Relaxed structures: Pb2HgS2I2

Films of Pb2HgS2I2 with (010) faces were cut to different thicknesses. Each has the bulk's composition, and bare surfaces. Indices refer to the conventional cell of the ordered crystal (C2/m). The in-plane lattice was held at the bulk's, and all atoms relaxed.

Pb2HgS2I2 (C2/m), relaxed in PBEsol:
{"group": "C2/m", "cell": {"a": 13.952, "b": 4.357, "c": 9.109, "beta": 127.2}, "sites": [["Hg", "2a", 0, 0, 0], ["I", "4i", 0.0669, 0.5, 0.3523], ["Pb", "4i", 0.1471, 0, 0.7326], ["S", "4i", 0.1927, 0, 0.0755]]}

Pb2HgS2I2 (C2/m), relaxed in r2SCAN:
{"group": "C2/m", "cell": {"a": 14.055, "b": 4.452, "c": 9.344, "beta": 126.91}, "sites": [["Hg", "2a", 0, 0, 0], ["I", "4i", 0.0662, 0.5, 0.351], ["Pb", "4i", 0.1486, 0, 0.7421], ["S", "4i", 0.1919, 0, 0.0747]]}

The (010) surface of Pb2HgS2I2 (C2/m), 4.4 Å film, relaxed in HSE06:
14
Lattice="11.3119 -0.1304 0 -0.7323 9.4815 0 0 0 15.2165" pbc="T T F"
S 3.288 3.45 6.138
S 7.291 5.901 6.138
Hg 5.29 4.676 6.488
I 10.464 2.587 6.709
I 0.115 6.764 6.709
Pb 3.745 0.819 7.088
Pb 6.834 8.532 7.088
Pb 1.544 3.856 8.129
Pb 9.035 5.495 8.129
I 6.137 1.958 8.508
I 4.442 7.393 8.508
Hg 0 0 8.728
S 2.002 1.226 9.079
S 8.578 8.125 9.079

The (010) surface of Pb2HgS2I2 (C2/m), 4.4 Å film, relaxed in PBEsol:
14
Lattice="11.1534 0.0361 0 -0.5882 9.0688 0 0 0 15.2165" pbc="T T F"
S 3.243 3.407 6.1
S 7.322 5.697 6.1
Hg 5.283 4.552 6.52
I 10.4 2.581 6.692
I 0.165 6.524 6.692
Pb 3.699 0.781 7.07
Pb 6.866 8.324 7.07
Pb 1.584 3.772 8.147
Pb 8.982 5.333 8.147
I 6.036 2.007 8.524
I 4.529 7.098 8.524
Hg 0 0 8.696
S 2.039 1.145 9.117
S 8.526 7.96 9.117

The (010) surface of Pb2HgS2I2 (C2/m), 4.4 Å film, relaxed in r2SCAN:
14
Lattice="11.2834 -0.0799 0 -0.6901 9.3098 0 0 0 15.2165" pbc="T T F"
S 3.263 3.43 6.111
S 7.331 5.799 6.111
Hg 5.297 4.615 6.481
I 10.472 2.541 6.685
I 0.121 6.689 6.685
Pb 3.736 0.796 7.078
Pb 6.857 8.434 7.078
Pb 1.561 3.819 8.139
Pb 9.033 5.411 8.139
I 6.108 1.994 8.532
I 4.485 7.236 8.532
Hg 0 0 8.735
S 2.034 1.184 9.106
S 8.559 8.045 9.106

The (010) surface of Pb2HgS2I2 (C2/m), 6.6 Å film, relaxed in HSE06:
21
Lattice="11.3119 -0.1304 0 -0.7323 9.4815 0 0 0 17.4331" pbc="T T F"
S 3.215 3.631 6.227
S 7.365 5.72 6.227
Hg 5.29 4.676 6.329
Pb 3.904 1.158 6.633
Pb 6.675 8.193 6.633
I 10.685 2.278 6.65
I -0.106 7.073 6.65
Hg 0 0 8.717
S 2.24 1.122 8.717
I 6.166 1.905 8.717
Pb 1.293 3.75 8.717
Pb 9.287 5.602 8.717
I 4.414 7.446 8.717
S 8.34 8.229 8.717
Pb 3.904 1.158 10.8
I 10.685 2.278 10.783
I -0.106 7.073 10.783
Pb 6.675 8.193 10.8
Hg 5.29 4.676 11.104
S 3.215 3.631 11.206
S 7.365 5.72 11.206

The (010) surface of Pb2HgS2I2 (C2/m), 6.6 Å film, relaxed in PBEsol:
21
Lattice="11.1534 0.0361 0 -0.5882 9.0688 0 0 0 17.4331" pbc="T T F"
S 3.167 3.603 6.269
S 7.398 5.502 6.269
Hg 5.283 4.552 6.394
Pb 3.899 1.122 6.685
I 10.535 2.45 6.712
I 0.03 6.655 6.712
Pb 6.666 7.983 6.685
Hg 0 0 8.717
S 2.214 1.135 8.717
I 6.172 1.933 8.717
Pb 1.385 3.866 8.717
Pb 9.181 5.239 8.717
I 4.393 7.172 8.717
S 8.351 7.97 8.717
Pb 3.899 1.122 10.748
I 10.535 2.45 10.721
I 0.03 6.655 10.721
Pb 6.666 7.983 10.748
Hg 5.283 4.552 11.039
S 3.167 3.603 11.164
S 7.398 5.502 11.164

The (010) surface of Pb2HgS2I2 (C2/m), 6.6 Å film, relaxed in r2SCAN:
21
Lattice="11.2834 -0.0799 0 -0.6901 9.3098 0 0 0 17.4331" pbc="T T F"
S 3.184 3.636 6.249
S 7.409 5.593 6.249
Hg 5.297 4.615 6.366
Pb 3.888 1.147 6.636
Pb 6.705 8.083 6.636
I 10.614 2.341 6.653
I -0.021 6.889 6.653
Hg 0 0 8.717
S 2.23 1.12 8.717
I 6.18 1.925 8.717
Pb 1.314 3.803 8.717
Pb 9.279 5.427 8.717
I 4.413 7.305 8.717
S 8.363 8.11 8.717
Pb 3.888 1.147 10.797
I 10.614 2.341 10.781
I -0.021 6.889 10.781
Pb 6.705 8.083 10.797
Hg 5.297 4.615 11.067
S 3.184 3.636 11.184
S 7.409 5.593 11.184

The (010) surface of Pb2HgS2I2 (C2/m), 8.9 Å film, relaxed in HSE06:
28
Lattice="11.3119 -0.1304 0 -0.7323 9.4815 0 0 0 19.6496" pbc="T T F"
S 3.253 3.532 6.163
S 7.327 5.819 6.163
Hg 5.29 4.676 6.446
I 10.388 2.555 6.656
I 0.192 6.796 6.656
Pb 3.809 0.93 6.812
Pb 6.77 8.421 6.812
Pb 1.466 3.871 8.251
Pb 9.114 5.48 8.251
Hg 0 0 8.397
I 6.134 1.897 8.501
I 4.445 7.454 8.501
S 2.047 1.136 8.802
S 8.533 8.215 8.802
S 3.243 3.54 10.847
S 7.337 5.811 10.847
I 10.468 2.648 11.148
I 0.112 6.703 11.148
Hg 5.29 4.676 11.253
Pb 3.824 0.804 11.399
Pb 6.755 8.547 11.399
Pb 1.481 3.745 12.838
Pb 9.099 5.606 12.838
I 6.214 1.99 12.994
I 4.366 7.361 12.994
Hg 0 0 13.203
S 2.037 1.144 13.486
S 8.543 8.207 13.486

The (010) surface of Pb2HgS2I2 (C2/m), 8.9 Å film, relaxed in PBEsol:
28
Lattice="11.1534 0.0361 0 -0.5882 9.0688 0 0 0 19.6496" pbc="T T F"
S 3.216 3.49 6.269
S 7.349 5.615 6.269
I 10.322 2.503 6.628
Hg 5.283 4.552 6.599
I 0.243 6.602 6.628
Pb 3.821 0.909 6.942
Pb 6.744 8.196 6.942
Hg 0 0 8.29
Pb 1.463 3.813 8.366
Pb 9.102 5.292 8.366
I 6.113 1.948 8.664
I 4.452 7.157 8.664
S 2.051 1.093 8.906
S 8.514 8.012 8.906
S 3.232 3.46 10.743
S 7.334 5.645 10.743
I 10.323 2.641 10.986
I 0.242 6.464 10.986
Pb 3.819 0.74 11.284
Pb 6.746 8.365 11.284
Hg 5.283 4.552 11.36
Pb 1.462 3.643 12.708
Pb 9.103 5.462 12.708
I 6.114 2.085 13.022
I 4.451 7.02 13.022
Hg 0 0 13.051
S 2.066 1.062 13.381
S 8.499 8.043 13.381

The (010) surface of Pb2HgS2I2 (C2/m), 8.9 Å film, relaxed in r2SCAN:
28
Lattice="11.2834 -0.0799 0 -0.6901 9.3098 0 0 0 19.6496" pbc="T T F"
S 3.235 3.51 6.175
S 7.359 5.72 6.175
Hg 5.297 4.615 6.477
I 10.382 2.507 6.612
I 0.211 6.722 6.612
Pb 3.82 0.91 6.839
Pb 6.773 8.32 6.839
Pb 1.465 3.848 8.27
Pb 9.128 5.381 8.27
Hg 0 0 8.405
I 6.15 1.935 8.551
I 4.443 7.295 8.551
S 2.067 1.105 8.836
S 8.526 8.125 8.836
S 3.229 3.51 10.814
S 7.364 5.72 10.814
I 10.43 2.6 11.099
I 0.164 6.63 11.099
Hg 5.297 4.615 11.245
Pb 3.832 0.767 11.38
Pb 6.762 8.463 11.38
Pb 1.477 3.705 12.811
Pb 9.116 5.525 12.811
I 6.198 2.028 13.037
I 4.396 7.202 13.037
Hg 0 0 13.173
S 2.062 1.105 13.475
S 8.531 8.125 13.475

The (010) surface of Pb2HgS2I2 (C2/m), 11.1 Å film, relaxed in HSE06:
35
Lattice="11.3119 -0.1304 0 -0.7323 9.4815 0 0 0 21.8661" pbc="T T F"
S 3.21 3.632 6.335
S 7.37 5.719 6.335
I 10.58 2.291 6.45
Hg 5.29 4.676 6.499
I 0 7.061 6.45
Pb 3.87 1.104 6.796
Pb 6.709 8.247 6.796
Hg 0 0 7.763
I 6.251 1.907 8.598
Pb 1.375 3.741 8.649
Pb 9.205 5.61 8.649
I 4.329 7.444 8.598
S 2.074 1.072 8.779
S 8.506 8.279 8.779
Pb 3.833 0.896 10.933
I 10.505 2.629 10.933
S 3.233 3.575 10.933
Hg 5.29 4.676 10.933
S 7.346 5.776 10.933
I 0.075 6.722 10.933
Pb 6.747 8.455 10.933
S 2.074 1.072 13.087
S 8.506 8.279 13.087
Pb 1.375 3.741 13.217
Pb 9.205 5.61 13.217
I 6.251 1.907 13.268
I 4.329 7.444 13.268
Hg 0 0 14.103
Pb 3.87 1.104 15.07
Pb 6.709 8.247 15.07
I 10.58 2.291 15.416
Hg 5.29 4.676 15.367
I 0 7.061 15.416
S 3.21 3.632 15.531
S 7.37 5.719 15.531

The (010) surface of Pb2HgS2I2 (C2/m), 11.1 Å film, relaxed in PBEsol:
35
Lattice="11.1534 0.0361 0 -0.5882 9.0688 0 0 0 21.8661" pbc="T T F"
S 3.157 3.611 6.405
S 7.409 5.494 6.405
I 10.425 2.472 6.581
Hg 5.283 4.552 6.61
I 0.14 6.633 6.581
Pb 3.832 1.076 6.88
Pb 6.733 8.029 6.88
Hg 0 0 7.93
I 6.215 1.943 8.658
Pb 1.394 3.799 8.695
Pb 9.172 5.306 8.695
I 4.35 7.162 8.658
S 2.053 1.072 8.854
S 8.513 8.033 8.854
Pb 3.836 0.804 10.933
I 10.342 2.646 10.933
S 3.215 3.488 10.933
Hg 5.283 4.552 10.933
S 7.35 5.617 10.933
I 0.223 6.459 10.933
Pb 6.729 8.301 10.933
S 2.053 1.072 13.012
S 8.513 8.033 13.012
I 6.215 1.943 13.208
Pb 1.394 3.799 13.171
Pb 9.172 5.306 13.171
I 4.35 7.162 13.208
Hg 0 0 13.936
Pb 3.832 1.076 14.986
Pb 6.733 8.029 14.986
I 10.425 2.472 15.285
Hg 5.283 4.552 15.256
I 0.14 6.633 15.285
S 3.157 3.611 15.461
S 7.409 5.494 15.461

The (010) surface of Pb2HgS2I2 (C2/m), 11.1 Å film, relaxed in r2SCAN:
35
Lattice="11.2834 -0.0799 0 -0.6901 9.3098 0 0 0 21.8661" pbc="T T F"
S 3.178 3.634 6.329
S 7.415 5.596 6.329
I 10.514 2.359 6.516
Hg 5.297 4.615 6.515
I 0.079 6.871 6.516
Pb 3.852 1.092 6.773
Pb 6.741 8.138 6.773
Hg 0 0 7.958
I 6.257 1.931 8.574
Pb 1.378 3.792 8.631
Pb 9.215 5.438 8.631
I 4.336 7.298 8.574
S 2.092 1.084 8.788
S 8.501 8.146 8.788
Pb 3.844 0.873 10.933
I 10.449 2.585 10.933
S 3.221 3.555 10.933
Hg 5.297 4.615 10.933
S 7.373 5.675 10.933
I 0.145 6.645 10.933
Pb 6.749 8.356 10.933
S 2.092 1.084 13.078
S 8.501 8.146 13.078
Pb 1.378 3.792 13.235
Pb 9.215 5.438 13.235
I 6.257 1.931 13.292
I 4.336 7.298 13.292
Hg 0 0 13.908
Pb 3.852 1.092 15.093
Pb 6.741 8.138 15.093
I 10.514 2.359 15.35
I 0.079 6.871 15.35
Hg 5.297 4.615 15.351
S 3.178 3.634 15.537
S 7.415 5.596 15.537
